Relaxed surfaces of AgNiF5 (C2/c)

Miller indices refer to the conventional cell with roughly a = 7.2 Å, b = 7.7 Å, c = 7.7 Å, beta = 111.5°. A slab's termination, or an adsorbate's site, needn't be the most stable one. Unless it was free, the lattice is the bulk crystal's, which may come from another functional.

A (100) slab (8 Ag, 40 F and 8 Ni atoms), relaxed in r2SCAN+U:
56
Lattice="7.4978 0 0 0 7.4998 0 0 0 26.8684" pbc="T T F"
F 3.781 3.329 7.176
F 0.032 4.172 7.176
F 6.605 1.898 8.155
F 2.855 5.604 8.153
Ag 2.418 3.719 8.433
Ag 6.167 3.783 8.434
F 4.3 0.407 8.533
F 0.551 7.095 8.533
Ni 6.189 0.059 8.639
F 1.953 1.833 8.595
F 5.701 5.669 8.595
Ni 2.44 7.442 8.639
F 4.778 3.414 9.783
F 1.03 4.088 9.783
F 6.283 0.44 10.561
F 2.534 7.057 10.56
F 1.571 1.837 11.527
F 5.32 5.661 11.528
Ag 4.847 0.021 11.84
F 6.721 3.311 11.779
Ni 1.102 3.734 11.753
Ni 4.85 3.764 11.754
F 2.972 4.187 11.781
Ag 1.098 7.476 11.84
F 4.364 1.885 12.061
F 0.615 5.612 12.063
F 7.176 0.376 13.134
F 3.428 7.122 13.134
F 1.171 3.372 13.734
F 4.921 4.126 13.734
F 3.984 1.863 14.806
F 0.236 5.635 14.807
Ag 3.501 3.727 15.029
Ag 7.25 3.771 15.029
Ni 7.247 0.015 15.115
F 1.627 0.437 15.088
F 5.376 7.061 15.089
Ni 3.498 7.484 15.115
F 6.777 1.911 15.341
F 3.029 5.587 15.342
F 2.066 3.308 16.308
F 5.814 4.19 16.308
F 3.569 0.338 17.086
F 7.319 7.163 17.086
Ni 2.159 3.692 18.229
Ni 5.908 3.809 18.229
F 6.396 1.919 18.274
F 4.048 3.345 18.336
F 0.299 4.157 18.335
F 2.646 5.583 18.273
Ag 5.93 0.033 18.435
Ag 2.181 7.469 18.435
F 1.744 1.854 18.716
F 5.492 5.648 18.713
F 4.568 0.422 19.692
F 0.818 7.079 19.693

A (001) slab (8 Ag, 40 F and 8 Ni atoms), relaxed in r2SCAN+U:
56
Lattice="7.0831 0 0 0 7.4998 0 0 0 28.2988" pbc="T T F"
F 0.782 3.299 7.424
F 1.874 0.353 8.122
F 5.314 4.067 8.067
F 4.023 1.843 8.637
F 0.423 5.511 8.581
Ni 0.041 3.743 8.948
Ag 3.582 3.731 8.866
F 3.187 5.637 8.867
Ag 0.064 0 8.968
Ni 3.495 0.041 9.074
F 6.729 1.987 9.337
F 5.261 7.148 9.741
F 1.868 3.441 9.796
F 6.405 4.229 10.593
F 2.78 0.497 10.766
F 3.904 3.369 11.579
F 0.324 7.117 11.612
F 2.508 5.62 11.98
F 6.116 1.848 12.083
Ni 5.696 3.736 12.363
Ag 2.153 3.752 12.392
Ag 5.657 7.486 12.396
Ni 2.106 7.498 12.473
F 5.236 5.616 12.684
F 1.774 1.903 12.86
F 0.396 4.139 13.177
F 3.929 0.348 13.252
F 4.998 3.287 14.108
F 1.405 7.037 14.191
F 2.473 4.098 15.047
F 6.007 0.389 15.122
F 4.629 5.653 15.439
F 1.167 1.866 15.615
Ni 4.296 3.748 15.826
Ag 4.25 0.002 15.906
Ag 0.745 3.737 15.903
Ni 0.707 7.486 15.936
F 0.287 5.598 16.216
F 3.894 1.87 16.319
F 6.078 3.367 16.687
F 2.499 7.119 16.72
F 3.623 4.247 17.532
F 7.081 0.479 17.706
F 4.535 7.191 18.503
F 1.142 3.398 18.558
F 6.757 5.737 18.962
Ni 2.908 3.79 19.224
Ag 6.339 3.75 19.331
F 3.215 1.888 19.432
Ag 2.821 7.481 19.433
Ni 6.362 7.493 19.351
F 5.98 1.761 19.718
F 2.38 5.592 19.662
F 1.089 0.317 20.231
F 4.528 4.103 20.177
F 5.621 7.049 20.875

A (010) slab (8 Ag, 40 F and 8 Ni atoms), relaxed in r2SCAN+U:
56
Lattice="7.0831 0 0 -2.8146 6.9494 0 0 0 29.3746" pbc="T T F"
F 3.249 0.243 7.18
F 2.469 3.357 7.164
F -0.688 1.755 8.563
F 0.352 4.291 8.645
F 2.523 6.173 8.645
Ag 3.565 0.008 9.005
Ag 2.126 3.5 8.993
Ni -0.003 0.046 9.087
Ni -1.389 3.459 9.082
F -2.106 5.226 9.09
F 1.796 0.818 9.343
F 3.893 2.682 9.321
F 1.707 3.733 10.884
F 1.135 6.623 10.888
F 6.689 0.337 10.968
F -1.028 3.135 10.963
F 2.841 1.721 12.368
F 3.919 4.284 12.439
F -1.074 6.114 12.437
Ni 2.117 3.455 12.784
Ag 5.656 3.463 12.834
Ag -2.809 6.936 12.836
Ni 0.734 6.932 12.785
F 5.341 0.796 13.204
F 0.319 2.644 13.197
F 1.421 5.191 13.224
F 3.121 0.323 14.678
F 2.535 3.106 14.678
F 5.255 3.798 14.697
F -2.414 6.581 14.696
F 6.37 1.717 16.151
F 0.392 4.271 16.171
F 2.453 6.119 16.178
Ag 2.14 3.461 16.539
Ag 0.707 6.937 16.54
Ni -1.401 3.457 16.589
Ni 4.251 6.93 16.591
F 1.785 0.81 16.936
F 3.874 2.64 16.938
F 4.975 5.196 17.007
F 1.741 3.812 18.407
F 1.106 6.61 18.412
F 6.656 0.258 18.49
F -1 3.149 18.487
F 3.931 4.293 20.032
F -1.056 6.157 20.054
F 2.843 1.751 20.285
Ni 2.131 3.521 20.287
Ni 0.745 6.934 20.293
Ag -0.009 0.025 20.381
Ag -1.384 3.483 20.37
F 5.301 0.816 20.729
F 0.388 2.698 20.73
F 1.446 5.23 20.812
F 5.383 3.718 22.195
F -2.48 6.832 22.21

A (201) slab (16 Ag, 80 F and 16 Ni atoms), relaxed in r2SCAN+U:
112
Lattice="7.4998 0 0 0 18.8356 0 0 0 27.6332" pbc="T T F"
F 0.278 5.089 7.167
F 5.553 6.516 7.682
F 1.881 7.276 7.72
Ag 7.476 6.842 7.817
F 4.066 8.873 8.107
Ni 3.731 6.924 8.275
F 3.317 5.063 8.38
F 7.045 1.737 8.518
F 7.137 8.662 8.452
F 1.835 2.907 9.173
Ag 7.453 3.449 9.224
F 5.57 3.969 9.196
Ni 3.676 3.51 9.432
F 1.839 9.572 9.64
Ag 3.783 9.784 9.862
F 0.415 17.051 9.854
F 0.341 5.238 9.966
F 3.862 7.332 10.083
F 5.706 10.129 10.13
F 4.171 1.811 10.187
Ni 7.482 9.308 10.257
F 5.663 18.316 10.412
F 1.945 0.416 10.486
Ag 0.053 18.792 10.52
Ni 3.831 0.014 10.773
F 7.087 13.624 11.039
F 7.127 7.66 11.102
F 3.375 17.031 11.131
F 3.283 4.191 11.226
F 7.204 1.749 11.252
F 3.405 11.018 11.324
F 1.882 14.793 11.661
Ni 7.493 5.886 11.838
Ag 0.006 15.317 11.806
F 5.589 5.38 11.85
F 5.626 15.832 11.881
Ag 3.731 5.962 11.972
F 1.858 6.493 12.002
F 0.44 10.164 11.974
Ni 3.727 15.353 11.965
F 4.193 13.556 12.392
F 0.427 4.133 12.515
F 4.188 0.504 12.648
F 4.171 7.735 12.68
F 0.423 17.029 12.674
F 5.667 11.267 12.91
Ag 0.023 11.845 12.937
F 1.937 1.812 13.053
Ni 0.046 2.339 13.128
Ni 3.789 11.807 13.105
F 1.892 12.365 13.098
Ag 3.793 2.351 13.221
F 5.658 2.863 13.262
F 7.111 0.536 13.68
F 7.141 6.553 13.704
F 7.102 13.547 13.846
F 3.352 15.973 13.787
F 3.391 4.131 13.929
F 3.361 10.148 13.953
F 1.908 7.821 14.372
Ag 0.044 8.334 14.413
Ni 3.796 8.345 14.505
F 5.642 17.155 14.535
Ni 0.039 17.713 14.528
F 5.686 8.873 14.58
Ag 3.773 17.675 14.696
F 1.917 18.253 14.723
F 0.421 2.95 14.953
F 0.438 10.18 14.986
F 4.172 12.491 14.96
F 4.177 6.552 15.118
F 0.443 15.965 15.241
F 5.608 4.192 15.632
F 4.19 0.521 15.659
Ag 7.481 4.722 15.661
Ni 7.477 14.167 15.668
Ni 3.743 4.799 15.795
F 1.839 5.304 15.783
F 1.876 13.688 15.752
Ag 3.756 14.203 15.828
F 5.632 14.727 15.972
F 7.154 18.502 16.309
F 7.033 6.493 16.407
F 3.454 8.935 16.381
F 3.377 3.024 16.532
F 7.125 12.489 16.502
F 3.338 15.896 16.595
Ni 0.081 10.67 16.861
F 5.695 10.269 17.148
Ag 3.803 10.728 17.114
F 1.913 11.204 17.221
Ni 3.733 1.377 17.377
F 0.421 8.874 17.446
F 1.956 0.555 17.504
F 0.112 3.352 17.55
F 4.091 5.447 17.667
Ag 0.033 0.901 17.771
F 4.164 12.469 17.779
F 5.589 1.113 17.994
Ni 7.426 7.174 18.201
F 1.82 6.715 18.438
Ag 3.703 7.236 18.409
F 5.585 7.777 18.46
F 3.295 8.948 19.116
F 3.387 2.023 19.181
F 7.067 5.621 19.253
Ni 7.481 3.761 19.358
F 0.316 1.812 19.526
Ag 3.726 3.843 19.816
F 5.631 3.409 19.913
F 1.803 4.168 19.951
F 4.028 5.596 20.466
